Relaxed surfaces of Li3In2Pd2Rh3 (R-3m)

Miller indices refer to the conventional cell with roughly a = 4.4 Å, c = 26.8 Å. A slab's termination, or an adsorbate's site, needn't be the most stable one. Unless it was free, the lattice is the bulk crystal's, which may come from another functional.

A (11-20) slab (10 In, 15 Li, 10 Pd and 15 Rh atoms), relaxed in r2SCAN:
50
Lattice="7.5446 0 0 2.5149 8.8723 0 0 0 23.0518" pbc="T T F"
Li 0 0 6.94
In 4.993 1.815 7.003
In 5.066 7.057 7.003
Li 2.512 3.483 7.055
Li 7.547 5.39 7.055
Rh 2.575 0.804 7.321
Rh 7.484 8.068 7.321
Pd 7.446 2.788 7.373
Pd 2.613 6.084 7.373
Rh 5.03 4.436 7.465
Rh 6.278 0.908 9.27
Rh 1.257 4.436 9.311
Rh 3.781 7.964 9.27
Li 3.772 0 9.379
In 1.272 1.76 9.384
Pd 3.797 2.746 9.351
Pd 6.262 6.127 9.351
In 8.787 7.112 9.384
Li 6.308 3.593 9.461
Li 3.751 5.279 9.461
Li 0 0 11.526
Rh 2.549 0.884 11.526
In 5.081 1.764 11.526
Pd 7.581 2.778 11.526
Li 2.542 3.565 11.526
Rh 5.03 4.436 11.526
Li 7.517 5.308 11.526
Pd 2.479 6.094 11.526
In 4.979 7.108 11.526
Rh 7.511 7.988 11.526
Li 6.308 3.593 13.59
Li 3.751 5.279 13.59
Li 3.772 0 13.673
In 1.272 1.76 13.668
Pd 3.797 2.746 13.701
Rh 1.257 4.436 13.741
Pd 6.262 6.127 13.701
In 8.787 7.112 13.668
Rh 6.278 0.908 13.782
Rh 3.781 7.964 13.782
Rh 5.03 4.436 15.587
Rh 2.575 0.804 15.731
Pd 7.446 2.788 15.679
Pd 2.613 6.084 15.679
Rh 7.484 8.068 15.731
In 4.993 1.815 16.049
Li 2.512 3.483 15.997
Li 7.547 5.39 15.997
In 5.066 7.057 16.049
Li 0 0 16.112

A (10-11) slab (12 In, 18 Li, 12 Pd and 18 Rh atoms), relaxed in r2SCAN:
60
Lattice="8.7118 0 0 -2.1779 8.9609 0 0 0 25.5449" pbc="T T F"
Li 6.542 8.872 7.176
Li 2.17 3.426 7.772
Li 6.541 3.513 7.807
Pd 2.179 5.905 7.977
Pd 6.534 6.037 7.979
Rh 2.161 0.939 8.538
Rh 6.551 0.951 8.519
In 0.04 7.337 8.554
In 4.317 7.343 8.553
Rh -0.005 4.757 9.209
Rh 4.362 4.754 9.206
In -0.001 2.127 9.347
In 4.358 2.127 9.308
Rh 2.177 8.435 9.773
Rh 6.533 8.409 9.778
Li 2.181 5.786 10.345
Li 6.532 5.78 10.345
Pd 2.183 3.262 10.493
Pd 6.53 3.266 10.491
Li 2.169 0.496 10.971
Li 6.541 0.505 10.954
Pd -0.003 6.779 11.292
Pd 4.36 6.787 11.29
Li 0.003 4.243 11.704
Li 4.354 4.25 11.701
Rh 0.002 1.592 11.992
Rh 4.353 1.597 11.967
In 2.175 7.924 12.413
In 6.538 7.923 12.423
Rh 2.178 5.274 12.772
Rh 6.534 5.274 12.772
In 2.181 2.625 13.132
In 6.53 2.626 13.122
Rh 0.003 8.952 13.578
Rh 4.354 8.957 13.553
Li 0.002 6.299 13.844
Li 4.353 6.306 13.841
Pd -0.004 3.762 14.255
Pd 4.359 3.769 14.253
Li -0.007 1.083 14.591
Li 4.364 1.092 14.574
Pd 2.173 7.287 15.052
Pd 6.538 7.283 15.054
Li 2.175 4.763 15.2
Li 6.536 4.769 15.2
Rh 2.178 2.114 15.772
Rh 6.534 2.14 15.767
In -0.002 8.422 16.237
In 4.357 8.422 16.198
Rh -0.006 5.795 16.339
Rh 4.361 5.792 16.336
Rh -0.018 0.637 17.026
Rh 4.372 0.649 17.007
In 0.039 3.206 16.992
In 4.316 3.212 16.991
Pd 6.534 4.512 17.566
Pd 2.177 4.644 17.568
Li 6.526 7.036 17.737
Li 2.186 7.123 17.773
Li 6.526 1.677 18.369

A (1 0 -1 10) slab (10 In, 15 Li, 10 Pd and 15 Rh atoms), relaxed in r2SCAN:
50
Lattice="4.3559 0 0 0 15.3893 0 0 0 23.1973" pbc="T T F"
Li 2.178 12.26 6.993
Li 2.178 3.165 7.117
In 2.178 15.318 7.108
Li 2.178 6.243 7.156
In 2.178 9.244 7.152
Rh 0 10.754 7.341
Rh 0 13.791 7.335
Pd 0 1.472 7.363
Rh 0 4.869 7.503
Pd 0 7.656 7.538
Rh 2.178 1.522 9.343
In 0 3.12 9.442
Pd 2.178 4.739 9.35
Rh 2.178 7.717 9.421
Rh 2.178 13.808 9.353
Li 0 15.327 9.438
Li 0 9.26 9.474
Pd 2.178 10.699 9.48
In 0 12.286 9.457
Li 0 6.204 9.558
Pd 0 7.784 11.52
In 2.178 15.365 11.54
Rh 0 1.53 11.559
Li 2.178 3.082 11.599
Rh 0 4.634 11.638
Li 2.178 9.272 11.594
Rh 0 10.777 11.599
Li 2.178 12.282 11.603
In 2.178 6.189 11.657
Pd 0 13.769 11.678
Li 0 15.35 13.64
In 0 9.267 13.74
Pd 2.178 10.855 13.718
Li 0 12.294 13.723
Pd 2.178 1.426 13.847
In 0 3.044 13.755
Li 0 6.227 13.759
Rh 2.178 7.746 13.844
Rh 2.178 13.837 13.776
Rh 2.178 4.643 13.855
Rh 0 1.295 15.695
Pd 0 13.898 15.659
Pd 0 4.693 15.834
Rh 0 7.763 15.863
Rh 0 10.8 15.857
In 2.178 12.31 16.045
Li 2.178 15.311 16.041
Li 2.178 2.999 16.081
In 2.178 6.236 16.089
Li 2.178 9.294 16.204

A (01-12) slab (6 In, 9 Li, 6 Pd and 9 Rh atoms), relaxed in r2SCAN with the first 10 atoms held:
30
Lattice="4.3559 0 0 0 9.2218 0 0 0 24.5379" pbc="T T F"
Pd 2.178 3.482 10.799
In 0 8.189 10.827
Rh 0 1.525 11.552
Li 2.178 6.136 11.552
In 0 4.083 12.277
Pd 2.178 8.789 12.304
Li 2.178 2.002 12.994
Rh 0 6.645 13.003
Li 0 0.018 13.739
Rh 2.178 4.598 13.73
In 2.178 0.104 7.247
Pd 0 3.983 7.504
Li 0 7.162 7.813
Rh 2.178 2.543 8.2
In 2.178 5.198 8.531
Pd 0 0.658 8.671
Rh 2.178 7.716 9.314
Li 0 2.99 9.607
Rh 0 5.626 10.016
Li 2.178 1.016 10.197
In 2.178 7.223 14.429
Pd 0 2.434 14.454
Li 0 5.008 14.981
Rh 2.178 0.558 15.199
In 2.178 3.06 16.048
Pd 0 7.466 16.042
Rh 2.178 5.641 16.537
Li 0 0.91 16.58
Rh 0 4.954 17.334
Li 2.178 8.135 17.385

A (10-17) slab (16 In, 24 Li, 16 Pd and 24 Rh atoms), relaxed in r2SCAN:
80
Lattice="8.7118 0 0 -2.1779 12.4977 0 0 0 25.052" pbc="T T F"
Li 6.532 12.457 7.108
Rh 2.168 1.639 7.641
Rh 6.545 1.642 7.646
In 0.002 3.09 7.61
In 4.355 3.099 7.575
Pd 2.177 4.596 8.105
Pd 6.534 4.591 8.107
Li -0.006 6.2 8.165
Li 4.36 6.205 8.151
Li -0.011 9.116 8.717
Li 4.362 9.122 8.704
Rh 2.176 7.712 8.786
Rh 6.531 7.724 8.785
Pd 6.531 10.466 9.245
In 0.023 12.021 9.172
In 4.329 12.024 9.173
Pd 2.176 10.411 9.291
Rh 0 1.062 9.49
Rh 4.353 1.096 9.451
Li 2.168 2.623 9.873
Li 6.542 2.623 9.876
Rh -0.001 4.207 10.086
Rh 4.356 4.196 10.064
In 2.181 5.741 10.472
In 6.53 5.743 10.47
Pd 4.356 7.346 10.646
Pd -0.002 7.342 10.664
Li 2.175 8.75 11.093
Li 6.534 8.769 11.074
Rh 0.002 10.236 11.199
Rh 4.351 10.239 11.194
Li 2.177 11.734 11.456
Li 6.532 11.722 11.465
Pd 2.17 0.617 11.708
Pd 6.538 0.622 11.711
In -0.001 2.231 11.899
In 4.354 2.218 11.879
Rh 2.18 3.749 12.192
Rh 6.53 3.747 12.195
Li -0.001 5.315 12.534
Li 4.357 5.312 12.518
Rh 2.176 6.879 12.86
Rh 6.537 6.88 12.857
In 0.002 8.409 13.173
In 4.357 8.397 13.153
Pd 2.186 10.01 13.344
Pd 6.529 10.006 13.341
Li 0.001 11.391 13.596
Li 4.358 11.403 13.587
Rh 0.005 0.389 13.858
Rh 4.354 0.391 13.853
Li 2.181 1.877 13.959
Li 6.533 1.858 13.978
Pd -0.001 3.281 14.406
Pd 4.358 3.285 14.388
In 2.175 4.886 14.58
In 6.538 4.884 14.582
Rh 0 6.431 14.988
Rh 4.357 6.42 14.966
Li 2.188 8.004 15.179
Li 6.526 8.005 15.176
Rh 0.003 9.531 15.601
Rh 4.356 9.565 15.562
Pd 2.18 0.216 15.761
Pd 6.537 0.161 15.807
In 2.155 11.104 15.88
In 6.561 11.101 15.879
Li -0.007 1.505 16.348
Li 4.367 1.511 16.335
Rh 2.18 2.915 16.266
Rh 6.536 2.903 16.267
Li -0.004 4.422 16.901
Li 4.362 4.427 16.887
Pd 2.179 6.031 16.947
Pd 6.534 6.036 16.945
In 4.354 7.537 17.442
Rh 2.188 8.988 17.411
Rh 6.523 8.985 17.406
In 0.001 7.528 17.477
Li 4.358 10.668 17.944
